Relaxed point defects in KGaSi2Sb4Se12 (P-42c)

Each is one defect in a periodic cell, named by the atoms that it adds and removes. Nearby atoms may have rearranged, and its site needn't be the most stable one. Unless it was free, the lattice is the bulk crystal's, which may come from another functional.

Si in place of one Sb atom (Ga4K4Sb15Se48Si9, charge +1), loosely relaxed in r2SCAN+rVV10:
80
Lattice="0 10.6897 -10.1797 10.6897 0 -10.1797 -10.6897 0 -10.1797" pbc="T T T"
Se 1.672 9.561 -26.818
Sb 2.372 7.713 -25.194
Se 4.241 9.345 -24.305
Se -0.976 9.04 -24.021
K -0.518 4.853 -23.08
Si -5.319 8.092 -22.899
Si 5.39 8.089 -22.816
Se 1.615 9.412 -21.796
Se 4.113 6.564 -21.531
Se -4.209 9.456 -21.435
Se 6.487 9.466 -21.385
Si 2.36 7.672 -20.776
Sb 2.311 2.878 -20.669
Sb -2.396 7.725 -20.728
Ga 0.017 0.023 -20.302
Ga 0.088 10.687 -20.251
Sb -7.774 8.33 -20.079
Se -1.327 4.308 -19.293
Se 1.19 6.681 -19.187
Se 4.006 4.012 -19.007
Se -1.385 9.323 -18.996
Se 1.621 1.163 -18.905
Se 6.717 6.835 -18.866
Se -4.04 6.855 -18.883
Se 9.122 9.574 -18.905
Si 2.726 5.469 -17.861
K 5.026 10.516 -17.947
Si -7.974 5.352 -17.823
Si -2.696 5.367 -17.792
K -5.532 10.511 -17.794
Se 6.583 3.88 -16.858
Se 4.12 6.899 -16.782
Se -4.082 3.901 -16.727
Se -6.579 6.795 -16.734
Se -1.615 1.13 -16.646
Se 1.604 9.559 -16.649
Se 1.306 4.412 -16.425
Se -1.32 6.422 -16.298
Se 9.419 6.352 -16.275
Sb 2.903 2.489 -15.607
Sb -2.938 8.301 -15.469
Sb 7.893 8.345 -15.513
Ga 0.04 0.036 -15.264
Ga -0.045 10.668 -15.288
Sb 8.2 2.781 -15.134
Sb -2.386 2.919 -14.981
Sb 2.43 7.809 -14.98
Se 6.26 1.272 -14.274
Se -4.284 1.296 -14.188
Se 4.294 9.46 -14.2
Se 1.125 1.733 -13.921
Se 3.879 4.144 -13.83
Se 6.812 6.692 -13.794
Se -1.107 9.045 -13.845
Se -6.83 4.036 -13.707
Se -3.903 6.63 -13.671
Si 5.301 2.715 -12.769
Si -5.335 2.65 -12.68
K 0.111 5.486 -12.7
Se 6.817 4.066 -11.716
Se -3.849 4.021 -11.606
Se 3.943 6.672 -11.642
Se 1.17 9.151 -11.569
Se -1.067 1.513 -11.536
Se 9.52 1.583 -11.546
Se 4.24 1.344 -11.295
Se -6.443 1.287 -11.211
Sb 2.367 2.955 -10.44
Sb -2.301 7.828 -10.436
Sb -2.837 2.343 -9.862
Sb 7.744 2.409 -9.894
Se -1.232 4.257 -9.092
Se 1.313 6.43 -9.096
Se 1.673 1.179 -8.717
Se 4.089 3.902 -8.725
Si -2.627 5.339 -7.635
Se -1.746 0.94 -6.564
Se 1.331 4.284 -6.171
Sb 2.898 2.385 -5.317
Se 0.988 1.688 -3.742

Sb in place of one Se atom (Ga4K4Sb17Se47Si8, charge -1), loosely relaxed in r2SCAN+rVV10:
80
Lattice="0 10.6897 -10.1797 10.6897 0 -10.1797 -10.6897 0 -10.1797" pbc="T T T"
Se 1.669 9.597 -26.888
Ga 0.04 10.643 -25.428
Sb 2.471 7.832 -25.21
Se 4.368 9.46 -24.445
Se -1.005 8.955 -24.051
K -0.009 5.106 -23.217
Si -5.25 8.053 -22.829
Se 3.904 6.705 -21.912
Se 1.202 9.346 -21.82
Se 6.476 9.448 -21.451
Se -4.159 9.395 -21.359
Sb 2.316 3.006 -20.696
Sb -2.067 7.787 -20.557
Sb 2.781 8.236 -20.116
Sb -7.762 8.342 -20.076
Sb 0.894 6.131 -19.778
Se -1.286 3.956 -19.071
Se 1.526 1.227 -19
Se 9.088 9.578 -18.958
Se 3.949 3.925 -18.877
Se -3.84 6.751 -18.911
Se 6.594 6.859 -18.898
Se -1.596 9.732 -18.946
K 5.003 10.315 -18.003
Si 2.407 5.285 -17.854
Si -7.943 5.374 -17.798
Si 7.961 5.387 -17.826
Si -2.601 5.251 -17.739
Se 6.553 3.935 -16.761
Se 3.879 6.745 -16.818
Se -6.53 6.83 -16.767
Se -1.643 1.033 -16.591
Se -4.073 3.926 -16.606
Se 1.619 9.59 -16.638
Se 9.367 6.425 -16.367
Se 1.22 4.145 -16.252
Se -1.213 6.361 -16.278
Sb -2.846 8.289 -15.597
Sb 2.941 2.358 -15.505
Sb 7.795 8.326 -15.495
Sb 8.238 2.976 -15.005
Sb 2.377 7.8 -14.958
Sb -2.384 2.834 -14.932
Se 6.384 1.345 -14.178
Se 4.341 9.362 -14.201
Se -4.277 1.242 -14.136
Se -1.104 9.083 -13.894
Se 1.18 1.547 -13.839
Se 3.862 4.089 -13.763
Se -3.842 6.665 -13.795
Se -6.79 4.028 -13.738
Se 6.855 6.628 -13.738
K -0.038 5.157 -12.861
Si -5.289 8.085 -12.754
Si -5.354 2.61 -12.66
Si 5.322 2.712 -12.681
Se 9.461 1.561 -11.617
Se -1.087 1.734 -11.582
Se -3.952 4.084 -11.624
Se 6.77 4.062 -11.553
Se 3.967 6.655 -11.595
Se 1.145 9.076 -11.582
Se 4.223 1.305 -11.257
Se -6.419 1.259 -11.188
Sb -2.365 7.798 -10.456
Sb 2.413 2.995 -10.417
Ga 0.048 0.132 -10.156
Sb 7.695 2.245 -9.893
Sb -2.905 2.413 -9.917
Se -1.32 4.319 -9.088
Se 1.339 6.423 -9.08
Se 1.613 1.265 -8.717
Se 4.133 3.919 -8.68
K -5.46 0.227 -7.88
Se -1.632 1.201 -6.467
Se 1.361 4.308 -6.144
Sb 2.935 2.375 -5.331
Ga -0.015 0.047 -5.083
Se 1.095 1.672 -3.684
Ga -0.003 0.014 -0.029

Sb in place of one K atom (Ga4K3Sb17Se48Si8, charge +2), loosely relaxed in r2SCAN+rVV10:
80
Lattice="0 10.6897 -10.1797 10.6897 0 -10.1797 -10.6897 0 -10.1797" pbc="T T T"
Se 1.693 9.664 -27.037
Sb 2.524 7.869 -25.231
Se 4.405 9.45 -24.427
Se -1.016 9.057 -24.254
K -0.354 5.711 -23.128
Si -5.234 7.994 -22.93
Se 3.89 6.608 -21.954
Se 1.156 9.007 -21.828
Se -4.219 9.394 -21.46
Se 6.411 9.387 -21.41
Sb -2.349 7.789 -20.571
Ga 0.061 10.623 -20.404
Sb 2.915 8.233 -20.155
Sb -7.592 8.211 -20.022
Se 1.331 6.277 -19.4
Se -1.307 4.3 -19.265
Se 1.261 1.543 -19.087
Se 4.033 3.718 -18.96
Se -1.531 9.571 -18.954
Se 6.603 6.706 -18.922
Se 9.081 9.468 -18.9
Se -4.017 6.88 -18.782
Si 2.662 5.261 -17.864
Si -2.647 5.386 -17.757
Si -7.973 5.276 -17.717
Se 6.656 3.788 -16.827
Se 4.07 6.68 -16.786
Se -1.553 1.268 -16.731
Se -4.054 3.945 -16.668
Se -6.521 6.697 -16.664
Se 1.644 9.543 -16.617
Se 1.225 4.227 -16.403
Se 9.402 6.384 -16.433
Se -1.229 6.431 -16.307
Sb 7.795 8.286 -15.665
Sb -2.825 8.346 -15.49
Ga 0.003 0.072 -15.391
Sb 2.862 2.514 -15.423
Ga 0.046 10.649 -15.162
Sb 8.33 2.88 -15.026
Sb 2.42 7.723 -15.009
Sb -2.371 2.944 -14.95
Se -4.204 1.218 -14.213
Se 6.404 1.307 -14.2
Se 4.341 9.317 -14.248
Se 1.247 1.442 -13.838
Se 3.982 4.137 -13.77
Se -3.817 6.624 -13.762
Se 6.916 6.622 -13.843
Se -1.018 9.003 -13.77
Se -6.749 3.961 -13.672
Si -5.291 8.015 -12.752
Si -5.271 2.525 -12.684
Si 5.404 2.666 -12.683
K 0.03 5.616 -12.515
Se -1.03 1.567 -11.619
Se -3.897 3.937 -11.564
Se 6.83 4.078 -11.602
Se 4.033 6.563 -11.649
Se 9.547 1.574 -11.489
Se 1.34 9.113 -11.501
Se -6.498 1.143 -11.293
Se 4.259 1.304 -11.266
Sb -8.247 3.014 -10.853
Sb -2.42 7.735 -10.452
Sb 2.381 2.899 -10.387
Ga -0.089 10.519 -10.216
Sb -2.777 2.26 -9.871
Sb 7.753 2.395 -9.821
Se -1.222 4.25 -9.152
Se 1.39 6.415 -9.018
Se 1.672 1.035 -8.796
Se 4.077 3.799 -8.609
K 4.966 0.019 -7.654
Sb -7.212 0.879 -7.727
Si -2.659 5.267 -7.699
Se -1.525 1.067 -6.427
Se 1.306 4.248 -6.064
Sb 2.887 2.332 -5.272
Se 1.096 1.644 -3.581

Sb in place of one K atom (Ga4K3Sb17Se48Si8, charge +1, atomic moments summing to 0.6 μB), relaxed in r2SCAN+rVV10:
80
Lattice="0 10.6897 -10.1797 10.6897 0 -10.1797 -10.6897 0 -10.1797" pbc="T T T"
Se 1.368 9.331 -26.891
Sb 2.509 7.705 -25.082
Se 4.313 9.452 -24.435
Se -1.043 9.045 -24.14
Si -5.241 8.006 -22.953
K -0.433 5.428 -22.908
Se 3.922 6.646 -21.925
Se 1.169 9.078 -21.834
Se -4.223 9.393 -21.467
Se 6.451 9.413 -21.458
Sb 2.483 2.962 -20.769
Sb -2.348 7.799 -20.591
Ga 0.046 10.677 -20.412
Sb 2.917 8.295 -20.152
Sb -7.621 8.18 -20.057
Se 1.297 6.404 -19.36
Se -1.259 4.286 -19.256
Se 9.068 9.535 -18.982
Se -1.545 9.594 -18.975
Se 1.355 1.338 -18.944
Se 4.078 3.883 -18.929
Se 6.64 6.778 -18.919
Se -4.025 6.842 -18.837
Si 2.671 5.346 -17.874
Si -8.01 5.288 -17.765
Si -2.634 5.382 -17.784
K 4.969 10.589 -17.824
Se 6.649 3.877 -16.788
Se 4.095 6.759 -16.79
Se -1.595 1.197 -16.664
Se -4.045 3.939 -16.713
Se -6.585 6.756 -16.725
Se 1.65 9.53 -16.687
Se 1.316 4.268 -16.38
Se 9.43 6.423 -16.405
Se -1.233 6.448 -16.34
Sb 7.813 8.314 -15.617
Sb -2.842 8.361 -15.558
Sb 3.047 2.497 -15.543
Ga 0.048 10.673 -15.262
Ga -0.027 0.119 -15.228
Sb 8.319 2.885 -15.038
Sb -2.384 2.959 -14.954
Sb 2.441 7.758 -15.024
Se -4.254 1.287 -14.196
Se 6.394 1.326 -14.194
Se 4.35 9.372 -14.245
Se 1.307 1.564 -13.896
Se 6.898 6.619 -13.857
Se -1.032 9.04 -13.855
Se -3.851 6.655 -13.823
Se -6.817 4.004 -13.679
Se 3.933 4.136 -13.681
Si -5.292 8.052 -12.777
Si -5.31 2.617 -12.675
Si 5.399 2.702 -12.674
K 0.242 5.535 -12.587
Se 4.018 6.562 -11.718
Se -1.062 1.621 -11.621
Se -3.887 4.025 -11.605
Se 6.857 4.08 -11.583
Se 9.629 1.641 -11.524
Se 1.327 9.092 -11.549
Se -6.406 1.207 -11.217
Se 4.318 1.301 -11.228
Sb -2.389 7.748 -10.494
Sb 2.407 2.891 -10.431
Ga -0.038 10.564 -10.259
Sb -2.839 2.316 -9.895
Sb 7.815 2.384 -9.845
Se -1.246 4.257 -9.127
Se 1.336 6.385 -9.085
Se 1.664 1.069 -8.797
Se 4.074 3.847 -8.654
Si -2.645 5.325 -7.677
Sb -7.37 0.021 -7.626
Se -1.559 1.1 -6.489
Se 1.298 4.251 -6.1
Sb 2.919 2.361 -5.307
Se 1.151 1.572 -3.649

Sb in place of one Si atom (Ga4K4Sb17Se48Si7, charge +1), relaxed in r2SCAN+rVV10:
80
Lattice="0 10.6897 -10.1797 10.6897 0 -10.1797 -10.6897 0 -10.1797" pbc="T T T"
Se 1.661 9.522 -26.822
Ga 0.005 10.537 -25.425
Sb 2.528 7.765 -25.164
Se 4.466 9.407 -24.503
Se -1.05 8.913 -24
K -0.064 5.059 -23.051
Se 1.42 9.535 -22.038
Se 3.97 6.719 -21.911
Se -4.213 9.363 -21.473
Se 6.489 9.469 -21.471
Sb -2.238 7.799 -20.772
Sb 2.251 2.764 -20.659
Sb 2.948 8.455 -20.257
Sb -7.817 8.313 -20.115
Se 1.076 6.695 -19.812
Se -1.091 4.162 -19.205
Se -1.482 9.662 -19.181
Se 1.547 0.987 -18.968
Se -3.801 6.788 -18.905
Se 9.007 9.547 -18.854
Se 3.74 3.875 -18.825
Se 6.448 6.856 -18.827
K -4.917 10.262 -18.088
Si -2.448 5.326 -17.788
Si -7.947 5.368 -17.81
Si 7.857 5.379 -17.828
Sb 1.9 5.313 -17.745
Se 6.48 3.869 -16.82
Se -6.519 6.81 -16.777
Se -3.943 3.96 -16.725
Se 3.759 6.728 -16.673
Se 1.589 9.642 -16.679
Se -1.659 1.024 -16.513
Se 9.29 6.394 -16.375
Se -1.086 6.386 -16.285
Sb -2.805 8.25 -15.579
Sb 3.331 2.22 -15.469
Se 1.017 3.411 -15.504
Sb 7.767 8.331 -15.504
Sb 8.259 2.944 -15.142
Sb -2.412 2.881 -14.892
Sb 2.259 7.923 -14.899
Se -4.362 1.318 -14.175
Se 4.277 9.417 -14.194
Se 6.492 1.298 -14.144
Se 1.298 1.537 -13.868
Se -1.171 9.216 -13.896
Se 4.048 4.043 -13.779
Se -3.764 6.615 -13.784
Se 6.755 6.599 -13.827
Se -6.902 4.067 -13.731
Si -5.208 8.067 -12.772
Si -5.445 2.671 -12.68
Si 5.338 7.999 -12.739
Si 5.512 2.715 -12.646
K -0.22 5.604 -12.504
Se -1.079 1.844 -11.702
Se 3.887 6.619 -11.66
Se 9.454 1.472 -11.565
Se -4.043 4.104 -11.598
Se 6.945 4.106 -11.555
Se 1.026 8.972 -11.585
Se -6.461 1.242 -11.22
Se 4.384 1.35 -11.206
Sb 2.498 3.016 -10.466
Ga 0.089 0.198 -10.355
Sb -2.47 7.777 -10.335
Ga -0.086 10.579 -10.155
Sb -2.895 2.416 -9.974
Sb 7.839 2.359 -9.809
Se -1.39 4.362 -9.105
Se 1.319 6.408 -9.076
Se 1.606 1.269 -8.821
Se 4.15 3.913 -8.662
K 5.141 0.095 -7.535
Se -1.703 1.141 -6.622
Se 1.309 4.344 -6.181
Sb 2.839 2.414 -5.339
Ga -0.073 0.089 -5.183
Se 0.962 1.723 -3.738

Sb in place of one Si atom (Ga4K4Sb17Se48Si7, charge -1), loosely relaxed in r2SCAN+rVV10:
80
Lattice="0 10.6897 -10.1797 10.6897 0 -10.1797 -10.6897 0 -10.1797" pbc="T T T"
Se 1.694 9.611 -26.855
Sb -2.826 8.424 -25.603
Ga 0.12 10.683 -25.351
Sb 2.484 7.795 -25.215
Se 4.429 9.382 -24.465
Se -0.885 8.946 -23.992
K -0.176 4.819 -23.487
Si -5.235 8.287 -22.682
Se 1.654 9.659 -22.08
Se 3.886 6.546 -22.042
Se 6.348 9.382 -21.372
Se -4.135 9.567 -21.18
Sb -2.078 7.744 -20.791
Sb 2.256 3.028 -20.679
Se 0.531 6.062 -20.656
Sb 2.332 7.885 -20.415
Ga -0.04 0.032 -20.319
Sb -7.838 8.394 -20.032
Se -1.23 3.935 -19.086
Se -1.032 9.387 -19.111
Se 1.536 1.228 -18.956
Se -3.77 6.749 -18.989
Se 3.743 4.153 -18.861
Se 9.009 9.63 -18.896
Se 6.543 6.847 -18.847
K 4.79 9.856 -17.907
Si -2.564 5.239 -17.801
Si -7.896 5.381 -17.84
Si 7.908 5.376 -17.781
Sb 2.11 5.841 -17.733
Se 6.493 3.862 -16.813
Se -6.51 6.857 -16.812
Se -4.033 3.914 -16.648
Se 1.607 9.369 -16.595
Se -1.57 1.072 -16.49
Se -1.232 6.392 -16.333
Se 9.302 6.407 -16.298
Se 4.135 6.756 -16.326
Se 1.115 4.24 -15.902
Sb -2.951 8.233 -15.61
Sb 2.953 2.502 -15.469
Ga -0.095 10.605 -15.405
Sb -2.355 2.917 -14.896
Sb 2.487 7.895 -14.661
Se 6.389 1.289 -14.223
Se -4.233 1.293 -14.089
Se 4.312 9.622 -13.985
Se -1.246 9.108 -13.913
Se 1.28 1.567 -13.764
Se -6.852 3.931 -13.771
Se -3.817 6.589 -13.755
Se 3.978 4.14 -13.706
Se 6.814 6.837 -13.632
Si 5.464 2.746 -12.713
K -0.088 5.332 -12.654
Si -5.298 7.998 -12.739
Si -5.366 2.623 -12.62
Se 6.962 4.107 -11.671
Se 9.493 1.552 -11.594
Se -1.018 1.792 -11.56
Se -3.958 4.082 -11.553
Se 4.028 6.782 -11.528
Se 1.038 9.061 -11.529
Se 4.421 1.358 -11.239
Se -6.453 1.34 -11.069
Sb 2.534 2.965 -10.426
Sb -2.418 7.823 -10.378
Ga 0.242 0.135 -10.328
Sb 7.707 2.296 -9.9
Sb -2.871 2.381 -9.878
Se 1.333 6.404 -9.092
Se -1.342 4.337 -9.038
Se 1.76 1.19 -8.752
Se 4.213 3.959 -8.703
K -5.771 0.2 -7.746
Se -1.771 0.922 -6.69
Se 1.411 4.278 -6.216
Sb 2.93 2.299 -5.417
Sb -2.433 2.777 -5.043
Se 1.004 1.582 -3.863

One K vacancy (Ga8K7Sb32Se96Si16, charge -1), relaxed in r2SCAN+rVV10:
159
Lattice="10.6897 10.6897 -10.1797 10.6897 -10.6897 -10.1797 -10.6897 10.6897 -10.1797" pbc="T T T"
Se 9.049 11.795 -26.844
Sb 7.774 8.316 -25.715
Ga 10.676 10.68 -25.435
Sb 13.073 7.79 -25.178
Se 4.276 9.399 -24.367
Se 6.418 11.98 -24.366
Se 3.889 4.068 -23.99
Se 14.578 4.061 -23.989
Se 6.796 6.625 -23.967
Se 9.531 9.082 -24.025
Se 3.896 14.755 -23.967
K 10.691 5.343 -22.901
Si 5.344 8.016 -22.893
Si 5.348 13.363 -22.894
Se 6.803 4.034 -21.833
Se 3.89 6.628 -21.819
Se 14.584 6.618 -21.82
Se 11.813 9.062 -21.764
Se 3.887 17.343 -21.83
Se 9.575 1.621 -21.746
Se 4.265 1.286 -21.447
Se 14.96 1.29 -21.445
Se 6.419 9.4 -21.425
Se 4.276 11.978 -21.425
Sb 2.381 2.902 -20.63
Sb 13.066 2.9 -20.635
Sb 8.315 7.785 -20.629
Sb 2.379 13.591 -20.63
Sb 7.774 2.347 -20.061
Sb 18.47 2.376 -20.092
Sb 2.892 8.314 -20.079
Sb 7.801 13.065 -20.08
Se 9.394 4.27 -19.3
Se 1.272 6.432 -19.28
Se 11.972 6.415 -19.285
Se 1.295 17.11 -19.297
Se 9.117 -1.134 -18.969
Se 19.742 -1.113 -18.963
Se 1.578 1.135 -18.965
Se 12.332 1.114 -18.963
Se 9.079 9.57 -18.961
Se 1.616 11.805 -18.962
Se 4.051 3.903 -18.876
Se 14.745 3.886 -18.883
Se 6.635 6.812 -18.878
Se 4.056 14.566 -18.878
K 16.034 0.001 -17.812
Si -2.662 5.342 -17.819
Si 2.657 5.347 -17.815
Si 13.35 5.338 -17.812
Si 8.034 5.351 -17.816
K 5.346 10.69 -17.815
Si -2.659 16.042 -17.81
Si 2.656 16.026 -17.816
Se 6.643 3.907 -16.751
Se 4.057 6.809 -16.755
Se 6.637 14.568 -16.753
Se 1.58 -1.128 -16.657
Se 12.335 -1.102 -16.663
Se 9.111 1.125 -16.656
Se 17.328 3.888 -16.745
Se 1.619 9.58 -16.663
Se -1.627 11.796 -16.663
Se 9.07 11.795 -16.666
Se 9.418 6.436 -16.351
Se 1.296 4.264 -16.334
Se 11.975 4.255 -16.342
Se -1.283 6.42 -16.349
Se 1.273 14.941 -16.349
Se -1.284 17.125 -16.34
Sb 7.769 -2.346 -15.568
Sb 2.923 2.346 -15.568
Sb 7.794 8.317 -15.551
Sb 2.899 13.061 -15.55
Sb 13.608 2.376 -15.535
Sb -2.905 8.309 -15.544
Ga 10.707 0.009 -15.254
Ga -0.006 10.686 -15.258
Sb 13.066 -2.893 -14.994
Sb -2.374 2.894 -14.995
Sb 8.307 2.898 -14.998
Sb 2.385 7.79 -15.002
Sb 13.074 7.795 -14.989
Sb -2.382 13.581 -14.99
Se 4.269 -1.289 -14.184
Se 6.42 1.287 -14.184
Se -6.406 9.4 -14.204
Se 4.282 9.4 -14.207
Se -4.282 11.975 -14.205
Se 6.413 11.978 -14.208
Se 9.564 -1.616 -13.879
Se 1.127 1.614 -13.88
Se -1.129 9.065 -13.863
Se 9.572 9.068 -13.865
Se 1.12 12.31 -13.865
Se 6.805 -4.04 -13.8
Se 11.848 1.612 -13.847
Se 3.885 4.037 -13.797
Se -3.889 6.619 -13.808
Se 6.806 6.626 -13.81
K 10.692 -5.344 -12.722
Si 5.335 -2.67 -12.724
Si 5.356 2.666 -12.723
K -0.002 5.344 -12.721
K 10.688 5.346 -12.721
Si -5.329 8.021 -12.724
Si 5.353 8.016 -12.736
Si -5.36 13.356 -12.727
Si 5.342 13.362 -12.736
Se 6.794 -6.628 -11.661
Se 3.9 6.628 -11.66
Se 9.543 -9.075 -11.599
Se 11.799 -1.628 -11.581
Se -1.106 1.626 -11.581
Se 9.569 1.626 -11.581
Se -3.889 4.06 -11.639
Se 6.796 4.067 -11.638
Se 1.151 9.076 -11.6
Se 11.808 9.069 -11.564
Se -4.264 9.404 -11.267
Se 6.425 9.4 -11.266
Se 6.413 -1.289 -11.247
Se 4.274 1.285 -11.247
Sb 8.31 -2.902 -10.46
Sb 2.379 2.898 -10.46
Sb -2.381 7.787 -10.451
Sb 8.318 7.789 -10.455
Ga 0.009 -0.004 -10.186
Ga 10.683 0 -10.185
Ga 0.019 10.682 -10.19
Ga 10.676 10.699 -10.188
Sb 2.902 -2.385 -9.906
Sb 7.79 2.382 -9.903
Sb -7.773 8.34 -9.879
Sb 2.913 8.314 -9.914
Se 9.405 -6.429 -9.11
Se -1.271 4.259 -9.102
Se 9.407 4.276 -9.106
Se 1.286 6.431 -9.111
Se 9.067 -1.12 -8.784
Se 1.626 1.114 -8.784
Se 6.631 -3.897 -8.709
Se 4.056 3.897 -8.71
Se -4.049 6.787 -8.696
Se 6.637 6.803 -8.703
K 5.345 0 -7.63
Si -2.656 5.341 -7.636
Si 2.66 5.349 -7.641
Se 4.054 -3.9 -6.562
Se 6.637 3.899 -6.561
Se -6.643 6.781 -6.573
Se 4.051 6.803 -6.569
Se 1.626 -1.112 -6.483
Se 1.283 4.27 -6.168
Se -1.295 6.424 -6.154
Sb 2.904 2.379 -5.367
Ga 0.007 0.001 -5.08
Sb -2.378 2.897 -4.823
Se 1.128 1.625 -3.686

Ga in place of one Si atom (Ga9K8Sb32Se96Si15, charge -1), relaxed in r2SCAN+rVV10:
160
Lattice="10.6897 10.6897 -10.1797 10.6897 -10.6897 -10.1797 -10.6897 10.6897 -10.1797" pbc="T T T"
Se 9.08 11.774 -26.828
Sb 7.796 8.316 -25.729
Ga 10.699 10.662 -25.418
Sb 13.09 7.78 -25.167
Se 4.281 9.413 -24.405
Se 6.426 11.984 -24.392
Se 3.894 4.036 -24.003
Se 14.594 4.067 -23.963
Se 6.798 6.63 -23.995
Se 9.567 9.036 -24.031
Se 3.895 14.753 -23.992
Si 16.049 2.674 -22.892
K 10.695 5.347 -22.915
Si 5.347 8.027 -22.927
Si 5.349 13.361 -22.915
Se 6.779 4.043 -21.87
Se 3.885 6.634 -21.881
Se 9.569 1.638 -21.753
Se 14.586 6.629 -21.816
Se 11.801 9.049 -21.751
Se 3.908 17.314 -21.846
Se 4.256 1.224 -21.513
Se 4.267 11.977 -21.456
Se 14.962 1.296 -21.422
Se 6.424 9.396 -21.447
Sb 2.436 2.893 -20.62
Sb 13.077 2.919 -20.631
Sb 8.309 7.768 -20.648
Sb 2.399 13.609 -20.639
Ga 10.673 10.671 -20.354
Ga 10.682 0.017 -20.347
Sb 7.76 2.383 -20.104
Sb 18.482 2.364 -20.073
Sb 2.823 8.271 -20.125
Sb 7.763 13.064 -20.063
Se 1.206 6.404 -19.434
Se 9.373 4.27 -19.286
Se 11.98 6.408 -19.29
Se 1.307 17.105 -19.29
Se 9.066 -1.109 -18.959
Se 1.614 1.098 -18.976
Se 12.302 1.15 -18.953
Se 9.068 9.532 -18.957
Se 1.628 11.83 -18.97
Se 19.781 -1.144 -18.948
Se 4.115 3.769 -18.887
Se 14.763 3.893 -18.879
Se 6.602 6.773 -18.926
Se 4.076 14.578 -18.876
K 5.086 0.417 -17.862
K 16.038 0 -17.811
Si -2.631 5.347 -17.817
Ga 2.645 5.345 -17.817
Si 7.992 5.347 -17.816
Si 13.366 5.346 -17.818
K 5.1 10.255 -17.772
Si -2.663 16.034 -17.812
Si 2.686 16.036 -17.812
Se 1.634 -1.124 -16.652
Se 12.303 -1.09 -16.67
Se 9.057 1.148 -16.671
Se 6.603 3.92 -16.707
Se 17.357 3.904 -16.731
Se 4.113 6.918 -16.748
Se 1.615 9.595 -16.655
Se -1.61 11.819 -16.676
Se 9.059 11.789 -16.666
Se 6.641 14.591 -16.73
Se 9.374 6.428 -16.35
Se -1.257 6.465 -16.372
Se 11.98 4.283 -16.346
Se 1.304 14.963 -16.339
Se -1.28 17.109 -16.346
Se 1.206 4.282 -16.203
Sb 7.758 -2.371 -15.564
Sb 13.589 2.381 -15.553
Sb -2.897 8.328 -15.558
Sb 2.829 2.418 -15.509
Sb 7.755 8.31 -15.525
Sb 2.918 13.07 -15.529
Ga 10.67 0.021 -15.272
Ga 0.001 10.706 -15.257
Ga 10.682 10.674 -15.276
Sb 13.056 -2.878 -15
Sb -2.343 2.89 -14.991
Sb 8.304 2.92 -14.985
Sb 2.434 7.796 -15.014
Sb 13.084 7.773 -15.002
Sb -2.375 13.589 -14.997
Se 4.274 -1.286 -14.171
Se 6.418 1.297 -14.186
Se -6.407 9.39 -14.212
Se -4.258 11.952 -14.23
Se 6.426 11.991 -14.191
Se 4.259 9.459 -14.121
Se 9.536 -1.595 -13.888
Se 11.805 1.641 -13.878
Se -1.137 9.093 -13.867
Se 9.558 9.06 -13.872
Se 1.121 12.33 -13.856
Se 6.797 -4.056 -13.793
Se 1.134 1.533 -13.795
Se 3.884 4.06 -13.754
Se -3.875 6.628 -13.818
Se 6.777 6.642 -13.762
K 0.197 5.309 -12.911
Si -5.349 13.32 -12.757
Si 5.353 -2.669 -12.71
Si 5.341 2.663 -12.703
K 10.696 5.34 -12.712
Si -5.324 8.015 -12.737
Si 5.339 8.055 -12.691
K 10.879 -5.377 -12.559
Se 11.814 -1.534 -11.653
Se -3.893 4.055 -11.654
Se 9.561 -9.087 -11.578
Se 6.811 -6.631 -11.633
Se -1.14 1.607 -11.555
Se 9.575 1.659 -11.593
Se 6.792 4.057 -11.633
Se 3.892 6.651 -11.625
Se 11.806 9.045 -11.592
Se 1.114 9.094 -11.568
Se -4.255 9.389 -11.262
Se 6.435 -1.29 -11.239
Se 4.273 1.274 -11.229
Se 6.431 9.427 -11.222
Sb 8.354 -2.893 -10.462
Sb -2.357 7.78 -10.452
Sb 2.366 2.883 -10.446
Sb 8.31 7.784 -10.449
Ga 10.704 0.031 -10.206
Ga 10.691 10.671 -10.191
Sb 2.897 -2.379 -9.898
Sb 7.797 2.373 -9.901
Sb -7.774 8.308 -9.922
Sb 2.88 8.326 -9.887
Se 9.428 -6.459 -9.086
Se -1.291 4.255 -9.101
Se 9.406 4.271 -9.103
Se 1.265 6.419 -9.115
Se 9.097 -1.098 -8.799
Se 1.61 1.099 -8.775
Se 6.668 -3.899 -8.724
Se 4.036 3.892 -8.696
Se -4.049 6.791 -8.716
Se 6.632 6.799 -8.695
K 5.35 -0.002 -7.634
Si -2.659 5.347 -7.633
Si 2.635 5.345 -7.633
Se 4.073 -3.888 -6.581
Se 6.636 3.889 -6.567
Se -6.615 6.806 -6.57
Se 4.033 6.797 -6.569
Se 1.617 -1.14 -6.492
Se 1.263 4.264 -6.157
Se -1.289 6.441 -6.168
Sb 2.885 2.361 -5.383
Sb -2.361 2.904 -4.817
Se 1.125 1.592 -3.696
